Relaxed structures: P-3m1 MgBr2(0001) on P-3m1 La2O3(0001)

1 cell of MgBr2(0001) on 1 of La2O3(0001), with [1-210] along [11-20]; the film is strained by +2.6% and +2.6% in the plane and −1.8% along its normal. The learned potential PET-MAD placed the film on the substrate, for up to three pairs of terminations. DFT then relaxed up to 6 Å on each side of the interface, with the rest of the substrate held and the rest of the film rigid, and the same atoms of each slab alone.

The interface (6 Br, 6 La, 3 Mg and 9 O atoms), relaxed in r2SCAN+rVV10:
24
Lattice="3.9241 0 0 -1.9621 3.3984 0 0 0 48" pbc="T T F"
O -0.001 2.262 6.752
La 1.959 1.127 7.38
O 0.003 0.007 8.915
La -0.003 2.263 10.409
O 1.964 1.134 11.082
O 0 2.266 12.848
La 1.962 1.133 13.506
O 0 0 14.997
La 0 2.266 16.487
O 1.962 1.133 17.146
O 0.001 2.266 18.928
La 1.963 1.134 19.591
O 0.001 0.002 21.067
La 0.002 2.269 22.575
O 1.964 1.136 23.185
Br 0.016 2.286 26.029
Mg 1.979 1.154 27.478
Br 0.017 0.021 28.945
Br 0.018 2.299 32.177
Mg 1.98 1.166 33.638
Br 0.018 0.033 35.099
Br 0.02 2.291 38.35
Mg 1.981 1.155 39.81
Br 0.019 0.026 41.281

The strained slab of P-3m1 MgBr2(0001) alone (6 Br and 3 Mg atoms), relaxed in r2SCAN+rVV10:
9
Lattice="3.9241 0 0 -1.9621 3.3984 0 0 0 28.8" pbc="T T F"
Br 0.024 2.304 6.765
Mg 1.985 1.173 8.234
Br 0.025 0.038 9.694
Br 0.026 2.305 12.932
Mg 1.989 1.172 14.393
Br 0.026 0.039 15.854
Br 0.028 2.297 19.104
Mg 1.989 1.161 20.565
Br 0.027 0.032 22.035
